Relaxed structures from a DFT study of Cu on Ge's site at the 90° Shockley partial in Ge (Fd-3m)

They can include metastable forms and reference structures, such as a clean host or a free molecule. Learned potentials proposed many of the starting structures, and made any amorphous part.

The defect in the dipole's cell (CuGe575, charge +1), relaxed in r2SCAN:
576
Lattice="19.6782 -19.7375 0.0104 21.9969 19.7375 -0.0297 0 0 16.0607" pbc="T T T"
Ge 20.501 -16.855 0.014
Ge 22.786 -16.022 0.013
Ge 15.735 -13.557 0.009
Ge 22.691 -13.561 0.008
Ge 18.053 -12.736 0.01
Ge 24.972 -12.699 0.005
Ge 11.01 -10.296 0.012
Ge 18.019 -10.265 0.007
Ge 24.942 -10.254 0.002
Ge 20.34 -9.45 0.005
Ge 20.372 -6.984 0.007
Ge 15.729 -6.158 0.001
Ge 22.695 -6.164 0.002
Ge 29.57 -6.212 0.007
Ge 8.614 -6.148 0.008
Ge 29.592 -3.775 0.02
Ge 36.284 -3.767 -0.009
Ge 8.528 -3.671 -0.002
Ge 15.833 -3.687 0.003
Ge 22.805 -3.698 0.004
Ge 3.827 -2.882 0.021
Ge 18.204 -2.877 0.001
Ge 25.135 -2.878 -0.005
Ge 18.527 -0.422 0.01
Ge 1.122 0.411 0.034
Ge 20.863 0.415 -0.009
Ge 35.528 2.847 0.001
Ge 7.675 2.916 -0.004
Ge 21.167 2.871 0.003
Ge 14.363 3.02 0.017
Ge 23.518 3.693 0.003
Ge 37.833 3.712 -0.015
Ge 16.665 3.767 0.004
Ge 30.675 6.05 0.022
Ge 16.725 6.207 0.008
Ge 23.625 6.158 0.001
Ge 33.007 6.938 -0.011
Ge 19.032 7.008 0
Ge 25.969 6.958 0.005
Ge 25.992 9.432 -0.001
Ge 12.156 9.462 -0.013
Ge 19.049 9.46 0.004
Ge 14.453 10.27 0.023
Ge 21.355 10.28 -0.005
Ge 28.324 10.251 0.009
Ge 21.313 12.742 -0.007
Ge 28.293 12.732 -0.005
Ge 16.704 13.528 -0.009
Ge 23.622 13.559 -0.01
Ge 23.517 16.024 -0.011
Ge 18.87 16.838 -0.011
Ge 31.863 -2.904 0.135
Ge 3.488 -0.416 0.084
Ge 7.95 0.446 0.073
Ge 30.703 3.533 0.101
Ge 14.416 12.709 0.058
Ge 13.928 0.642 0.275
Ge 32.256 -0.483 0.602
Ge 11.606 0.648 1.305
Ge 34.634 -0.577 1.75
Ge 11.046 3.001 1.843
Ge 12.197 -6.085 1.942
Ge 12.233 -3.58 1.876
Ge 24.356 0.395 1.935
Ge 8.718 7.067 1.939
Ge 17.038 -16.849 2.019
Ge 19.337 -16.019 2.023
Ge 19.228 -13.558 2.017
Ge 26.124 -13.527 1.999
Ge 14.52 -12.772 2.016
Ge 21.532 -12.738 2.014
Ge 14.51 -10.282 2.008
Ge 21.495 -10.277 2.01
Ge 28.375 -10.246 1.983
Ge 16.844 -9.454 2.017
Ge 30.689 -9.489 2.004
Ge 9.842 -9.441 2.023
Ge 23.798 -9.449 2.011
Ge 30.673 -7.069 2.011
Ge 16.876 -6.975 2.021
Ge 23.824 -6.997 2.01
Ge 9.845 -6.931 2.011
Ge 19.218 -6.166 2.015
Ge 26.132 -6.189 2.002
Ge 5.032 -3.693 2.034
Ge 19.329 -3.696 2.021
Ge 26.209 -3.743 2.004
Ge 28.514 -2.971 2.038
Ge 35.157 -2.965 2.004
Ge 21.676 -2.874 2.008
Ge 7.355 -2.831 2.043
Ge 14.676 -2.816 1.988
Ge 29.037 -0.584 1.985
Ge 21.98 -0.417 1.99
Ge 17.494 0.423 2.039
Ge 39.348 0.42 1.989
Ge 4.264 2.886 2.015
Ge 17.726 2.883 2.016
Ge 24.686 2.851 1.994
Ge 27.091 3.615 1.99
Ge 34.216 3.587 1.994
Ge 20.049 3.702 2.01
Ge 6.512 3.766 1.981
Ge 13.276 3.898 1.997
Ge 27.15 6.103 1.996
Ge 34.188 6.088 1.99
Ge 20.155 6.164 2.008
Ge 13.302 6.304 2.011
Ge 29.512 6.902 2.035
Ge 15.61 7.042 2.014
Ge 22.476 6.988 2.004
Ge 29.516 9.411 2.011
Ge 15.607 9.474 2.025
Ge 22.506 9.454 2.005
Ge 17.903 10.288 2.008
Ge 24.829 10.27 2.002
Ge 17.854 12.738 2.007
Ge 24.798 12.741 2.001
Ge 20.148 13.558 2
Ge 27.119 13.573 2.002
Ge 20.035 16.014 1.992
Ge 22.322 16.845 1.992
Ge 22 19.311 2.001
Ge 32.945 -6.228 2.088
Ge 15.18 -0.384 2.087
Ge 4.667 0.431 2.088
Ge 31.903 2.574 2.094
Ge 32.885 -3.789 2.158
Ge 7.081 -0.359 2.197
Cu 31.163 0.335 2.483
Ge 11.742 -0.358 3.608
Ge 35.718 0.368 3.827
Ge 11.129 -2.767 3.91
Ge 38.141 -0.429 3.935
Ge 27.752 0.316 3.899
Ge 9.892 3.853 3.864
Ge 9.874 6.277 3.924
Ge 20.508 -16.851 4.03
Ge 22.792 -16.015 4.032
Ge 15.728 -13.577 4.019
Ge 22.687 -13.559 4.022
Ge 18.047 -12.749 4.023
Ge 24.978 -12.731 4.017
Ge 11.008 -10.308 4.026
Ge 18.019 -10.279 4.02
Ge 24.938 -10.283 4.015
Ge 20.339 -9.461 4.018
Ge 27.233 -9.463 3.999
Ge 13.334 -9.429 4.007
Ge 20.373 -6.995 4.018
Ge 27.236 -7.033 4.012
Ge 13.35 -6.925 3.985
Ge 29.549 -6.295 4.021
Ge 22.692 -6.169 4.015
Ge 8.683 -6.061 4.029
Ge 15.71 -6.13 4.025
Ge 29.573 -3.89 4.033
Ge 22.801 -3.707 4.013
Ge 36.294 -3.742 4.027
Ge 15.787 -3.648 4.035
Ge 8.669 -3.538 4.023
Ge 3.798 -2.891 4.031
Ge 18.181 -2.862 4.029
Ge 25.121 -2.887 4.006
Ge 3.469 -0.425 4.036
Ge 25.402 -0.433 3.962
Ge 1.14 0.42 4.011
Ge 20.879 0.413 4.031
Ge 28.224 2.76 4.018
Ge 35.495 2.845 3.977
Ge 14.299 2.909 3.982
Ge 21.179 2.871 4.014
Ge 7.624 3.016 4.014
Ge 16.61 3.713 4.017
Ge 23.532 3.688 3.997
Ge 37.816 3.689 3.993
Ge 16.703 6.171 4.02
Ge 23.636 6.16 4.005
Ge 33 6.921 4.004
Ge 19.014 6.985 4.012
Ge 25.984 6.964 3.996
Ge 12.163 7.073 4.015
Ge 19.038 9.442 4.011
Ge 26.011 9.448 4.002
Ge 12.151 9.492 4.021
Ge 14.459 10.268 4.034
Ge 21.344 10.268 4.011
Ge 28.349 10.283 4.008
Ge 21.304 12.731 4.007
Ge 28.341 12.783 4.003
Ge 16.703 13.546 4.017
Ge 23.61 13.549 4.004
Ge 23.497 16.011 3.998
Ge 18.876 16.854 3.993
Ge 18.506 -0.407 4.087
Ge 14.036 0.446 4.065
Ge 30.683 3.487 4.067
Ge 30.666 6.021 4.057
Ge 14.427 12.698 4.059
Ge 31.767 -2.891 4.186
Ge 8.049 0.626 4.3
Ge 31.141 -0.507 4.71
Ge 10.36 0.637 5.342
Ge 28.897 -0.655 5.808
Ge 39.334 0.409 5.94
Ge 10.926 2.979 5.872
Ge 17.016 -16.861 6.034
Ge 19.322 -16.032 6.038
Ge 19.22 -13.567 6.034
Ge 26.123 -13.512 6.039
Ge 14.549 -12.742 6.026
Ge 21.525 -12.747 6.032
Ge 14.524 -10.263 6.012
Ge 21.487 -10.286 6.029
Ge 28.384 -10.258 6.002
Ge 23.79 -9.463 6.022
Ge 30.686 -9.461 6.038
Ge 9.839 -9.449 6.033
Ge 16.855 -9.447 6.024
Ge 16.887 -6.976 6.022
Ge 23.809 -7.013 6.025
Ge 30.678 -7.04 6.047
Ge 9.843 -6.943 6.033
Ge 19.227 -6.167 6.023
Ge 26.112 -6.21 6.017
Ge 12.19 -6.093 6.008
Ge 26.171 -3.775 6.022
Ge 5.014 -3.714 6.027
Ge 19.341 -3.702 6.024
Ge 12.219 -3.59 5.985
Ge 28.469 -3.031 6.013
Ge 21.687 -2.875 6.02
Ge 35.152 -2.905 6.028
Ge 7.318 -2.825 6.019
Ge 22.003 -0.42 6.026
Ge 34.856 -0.436 5.958
Ge 24.346 0.411 5.992
Ge 4.27 2.898 6.028
Ge 17.712 2.877 6.028
Ge 24.662 2.866 6.013
Ge 13.237 3.742 5.998
Ge 20.046 3.695 6.017
Ge 27.044 3.656 5.993
Ge 34.308 3.664 6.02
Ge 6.524 3.789 6.043
Ge 27.131 6.132 6.011
Ge 34.228 6.139 6.009
Ge 13.27 6.189 6.007
Ge 20.152 6.162 6.019
Ge 29.485 6.935 6.028
Ge 8.734 7.046 5.958
Ge 15.576 6.998 6.025
Ge 22.478 6.977 6.012
Ge 15.59 9.444 6.037
Ge 22.506 9.445 6.015
Ge 29.505 9.431 6.019
Ge 17.894 10.256 6.017
Ge 24.83 10.256 6.011
Ge 17.858 12.705 6.009
Ge 24.792 12.728 6.009
Ge 20.144 13.557 6.011
Ge 27.111 13.555 6.009
Ge 20.04 16.02 6.004
Ge 22.33 16.848 6.006
Ge 22.023 19.319 5.981
Ge 32.969 -6.237 6.078
Ge 32.924 -3.809 6.12
Ge 14.63 -2.815 6.067
Ge 6.802 -0.386 6.129
Ge 4.498 0.427 6.069
Ge 17.323 0.43 6.095
Ge 31.992 2.78 6.126
Ge 14.897 -0.347 6.204
Ge 32.57 0.364 6.462
Ge 10.228 -0.392 7.622
Ge 10.851 -2.805 7.917
Ge 27.915 0.339 7.868
Ge 36.022 0.38 7.927
Ge 9.894 3.839 7.913
Ge 20.504 -16.855 8.045
Ge 22.789 -16.022 8.045
Ge 15.73 -13.565 8.04
Ge 22.693 -13.56 8.039
Ge 18.049 -12.739 8.042
Ge 24.974 -12.696 8.037
Ge 11.006 -10.3 8.044
Ge 18.016 -10.269 8.038
Ge 24.945 -10.251 8.033
Ge 13.341 -9.456 8.022
Ge 20.338 -9.452 8.036
Ge 27.248 -9.433 8.009
Ge 13.374 -6.967 8
Ge 20.369 -6.985 8.038
Ge 27.266 -6.992 8.024
Ge 15.727 -6.16 8.031
Ge 22.692 -6.164 8.032
Ge 29.574 -6.192 8.048
Ge 8.613 -6.148 8.037
Ge 36.308 -3.785 8.007
Ge 8.526 -3.671 8.028
Ge 15.832 -3.688 8.033
Ge 22.8 -3.699 8.036
Ge 3.826 -2.884 8.05
Ge 18.203 -2.878 8.031
Ge 25.129 -2.879 8.025
Ge 18.531 -0.423 8.038
Ge 25.506 -0.43 7.966
Ge 38.327 -0.431 7.987
Ge 20.868 0.415 8.013
Ge 28.213 2.805 7.986
Ge 35.518 2.821 8.028
Ge 7.675 2.916 8.027
Ge 21.167 2.871 8.029
Ge 14.365 3.019 8.046
Ge 23.518 3.692 8.021
Ge 37.822 3.705 8.024
Ge 16.667 3.769 8.033
Ge 30.651 6.081 8.037
Ge 16.726 6.21 8.035
Ge 23.624 6.158 8.026
Ge 9.867 6.261 7.967
Ge 32.998 6.931 8.014
Ge 12.168 7.036 8.01
Ge 19.034 7.008 8.027
Ge 25.968 6.957 8.022
Ge 25.991 9.432 8.024
Ge 12.159 9.458 8.017
Ge 19.049 9.461 8.029
Ge 28.323 10.249 8.03
Ge 14.457 10.266 8.047
Ge 21.356 10.278 8.023
Ge 21.313 12.741 8.02
Ge 28.292 12.73 8.022
Ge 16.716 13.515 8.014
Ge 23.622 13.557 8.018
Ge 23.516 16.022 8.016
Ge 18.886 16.837 8.014
Ge 29.605 -3.747 8.055
Ge 3.489 -0.417 8.111
Ge 1.124 0.411 8.06
Ge 7.949 0.446 8.104
Ge 30.627 3.58 8.052
Ge 14.424 12.702 8.076
Ge 31.912 -2.97 8.179
Ge 13.931 0.641 8.305
Ge 32.485 -0.634 8.734
Ge 11.608 0.647 9.335
Ge 34.79 -0.626 9.773
Ge 12.233 -3.579 9.906
Ge 11.047 3 9.873
Ge 17.043 -16.852 10.049
Ge 19.23 -13.557 10.046
Ge 26.124 -13.528 10.029
Ge 14.501 -12.796 10.045
Ge 21.534 -12.734 10.044
Ge 14.498 -10.298 10.038
Ge 21.498 -10.273 10.04
Ge 28.376 -10.25 10.012
Ge 16.835 -9.464 10.047
Ge 30.691 -9.495 10.032
Ge 23.802 -9.441 10.041
Ge 30.679 -7.077 10.038
Ge 23.83 -6.986 10.04
Ge 9.843 -6.929 10.041
Ge 19.213 -6.17 10.045
Ge 26.139 -6.17 10.032
Ge 12.196 -6.084 9.972
Ge 26.23 -3.715 10.035
Ge 35.214 -3.017 10.04
Ge 21.669 -2.875 10.039
Ge 14.677 -2.815 10.018
Ge 28.793 -0.453 9.991
Ge 21.966 -0.417 10.025
Ge 24.333 0.404 9.973
Ge 39.364 0.419 10.017
Ge 4.265 2.884 10.045
Ge 17.729 2.885 10.046
Ge 24.668 2.858 10.026
Ge 34.17 3.529 10.025
Ge 27.062 3.639 10.02
Ge 20.053 3.703 10.041
Ge 6.513 3.765 10.011
Ge 13.278 3.896 10.027
Ge 27.137 6.121 10.028
Ge 34.157 6.052 10.019
Ge 20.156 6.165 10.038
Ge 13.304 6.301 10.041
Ge 15.612 7.041 10.043
Ge 22.479 6.985 10.035
Ge 8.719 7.065 9.969
Ge 29.509 9.424 10.041
Ge 22.506 9.453 10.035
Ge 17.906 10.284 10.038
Ge 24.83 10.266 10.032
Ge 17.86 12.731 10.037
Ge 24.797 12.739 10.031
Ge 20.152 13.555 10.031
Ge 27.118 13.57 10.032
Ge 20.042 16.01 10.022
Ge 22.327 16.843 10.023
Ge 22.011 19.309 10.031
Ge 19.34 -16.018 10.053
Ge 9.839 -9.438 10.052
Ge 16.87 -6.983 10.051
Ge 32.967 -6.276 10.126
Ge 5.029 -3.695 10.065
Ge 19.323 -3.699 10.052
Ge 28.542 -2.917 10.07
Ge 7.353 -2.832 10.073
Ge 15.184 -0.384 10.117
Ge 4.663 0.429 10.12
Ge 17.5 0.425 10.07
Ge 31.707 2.765 10.132
Ge 29.496 6.921 10.06
Ge 15.61 9.473 10.054
Ge 32.945 -3.854 10.181
Ge 7.078 -0.36 10.228
Ge 31.082 0.359 10.436
Ge 11.744 -0.358 11.638
Ge 11.129 -2.766 11.94
Ge 35.768 0.36 11.863
Ge 9.892 3.851 11.894
Ge 15.725 -13.58 12.048
Ge 24.977 -12.732 12.046
Ge 18.018 -10.281 12.049
Ge 24.936 -10.285 12.044
Ge 20.338 -9.46 12.047
Ge 27.23 -9.468 12.027
Ge 13.333 -9.429 12.037
Ge 20.372 -6.995 12.047
Ge 27.229 -7.039 12.038
Ge 13.349 -6.924 12.015
Ge 29.54 -6.309 12.04
Ge 22.69 -6.166 12.044
Ge 22.797 -3.705 12.043
Ge 25.118 -2.885 12.036
Ge 25.355 -0.425 12.018
Ge 38.172 -0.433 11.97
Ge 1.135 0.418 12.049
Ge 27.67 0.373 11.98
Ge 35.487 2.831 12.007
Ge 14.3 2.909 12.013
Ge 21.18 2.873 12.049
Ge 7.625 3.014 12.045
Ge 16.612 3.714 12.048
Ge 23.533 3.69 12.041
Ge 37.81 3.687 12.015
Ge 23.635 6.161 12.041
Ge 9.875 6.275 11.953
Ge 32.999 6.925 12.037
Ge 19.015 6.985 12.044
Ge 25.983 6.964 12.04
Ge 12.165 7.068 12.044
Ge 19.038 9.442 12.045
Ge 26.01 9.448 12.039
Ge 12.154 9.486 12.049
Ge 21.345 10.267 12.043
Ge 28.347 10.284 12.046
Ge 21.304 12.73 12.041
Ge 28.34 12.783 12.037
Ge 23.61 13.547 12.037
Ge 23.496 16.009 12.033
Ge 18.891 16.849 12.03
Ge 20.51 -16.852 12.06
Ge 22.793 -16.015 12.061
Ge 22.687 -13.56 12.052
Ge 18.045 -12.75 12.051
Ge 11.006 -10.304 12.055
Ge 8.682 -6.06 12.06
Ge 15.709 -6.131 12.056
Ge 29.56 -3.904 12.054
Ge 36.319 -3.767 12.075
Ge 15.787 -3.648 12.065
Ge 8.668 -3.537 12.053
Ge 3.798 -2.893 12.063
Ge 18.179 -2.862 12.06
Ge 3.466 -0.426 12.071
Ge 18.507 -0.406 12.122
Ge 14.038 0.446 12.095
Ge 20.881 0.415 12.072
Ge 28.174 2.807 12.068
Ge 30.646 6.084 12.102
Ge 16.704 6.172 12.051
Ge 14.465 10.253 12.072
Ge 14.44 12.679 12.106
Ge 16.715 13.527 12.057
Ge 31.788 -3.002 12.196
Ge 30.613 3.585 12.165
Ge 8.048 0.624 12.33
Ge 31.213 -0.652 12.716
Ge 10.36 0.636 13.372
Ge 28.919 -0.653 13.795
Ge 10.926 2.978 13.903
Ge 14.525 -10.26 14.042
Ge 28.383 -10.26 14.03
Ge 26.114 -6.207 14.044
Ge 12.19 -6.092 14.038
Ge 26.174 -3.769 14.048
Ge 12.219 -3.589 14.015
Ge 28.476 -3.033 14.036
Ge 34.885 -0.441 13.978
Ge 39.322 0.407 13.992
Ge 13.237 3.742 14.029
Ge 34.314 3.673 14.048
Ge 34.232 6.147 14.041
Ge 13.27 6.189 14.039
Ge 8.734 7.044 13.987
Ge 22.478 6.978 14.048
Ge 22.505 9.445 14.049
Ge 24.829 10.257 14.047
Ge 24.792 12.728 14.042
Ge 20.144 13.557 14.047
Ge 27.111 13.555 14.042
Ge 20.041 16.02 14.046
Ge 22.33 16.848 14.043
Ge 22.015 19.318 14.023
Ge 17.016 -16.86 14.059
Ge 19.321 -16.031 14.064
Ge 19.22 -13.567 14.062
Ge 26.122 -13.513 14.068
Ge 14.553 -12.738 14.054
Ge 21.525 -12.746 14.06
Ge 21.487 -10.285 14.058
Ge 23.791 -9.461 14.05
Ge 30.686 -9.467 14.063
Ge 9.839 -9.446 14.065
Ge 16.857 -9.446 14.054
Ge 16.888 -6.975 14.052
Ge 23.81 -7.01 14.053
Ge 30.677 -7.047 14.068
Ge 9.843 -6.941 14.063
Ge 19.228 -6.166 14.053
Ge 32.968 -6.245 14.117
Ge 5.014 -3.714 14.06
Ge 19.341 -3.701 14.055
Ge 21.687 -2.873 14.053
Ge 35.147 -2.912 14.054
Ge 7.318 -2.825 14.05
Ge 14.63 -2.815 14.097
Ge 22.005 -0.419 14.073
Ge 4.498 0.427 14.1
Ge 17.321 0.43 14.128
Ge 24.35 0.411 14.064
Ge 31.988 2.819 14.147
Ge 4.27 2.897 14.059
Ge 17.712 2.877 14.06
Ge 24.664 2.866 14.062
Ge 20.045 3.696 14.051
Ge 27.047 3.655 14.078
Ge 6.523 3.788 14.073
Ge 27.131 6.133 14.061
Ge 20.152 6.162 14.053
Ge 29.484 6.942 14.094
Ge 15.576 6.995 14.06
Ge 15.591 9.439 14.078
Ge 29.505 9.436 14.063
Ge 17.895 10.254 14.055
Ge 17.859 12.703 14.055
Ge 32.918 -3.816 14.178
Ge 6.802 -0.387 14.161
Ge 14.896 -0.346 14.235
Ge 32.607 0.408 14.381
Ge 10.228 -0.392 15.652
Ge 10.852 -2.805 15.947
Ge 9.893 3.84 15.943
Ge 27.245 -9.439 16.036
Ge 13.376 -6.964 16.029
Ge 25.575 -0.438 16.01
Ge 38.285 -0.432 16.034
Ge 28.043 0.287 15.958
Ge 35.965 0.391 15.993
Ge 28.278 2.769 16.039
Ge 9.866 6.263 15.997
Ge 12.166 7.039 16.041
Ge 13.345 -9.452 16.052
Ge 27.26 -6.999 16.052
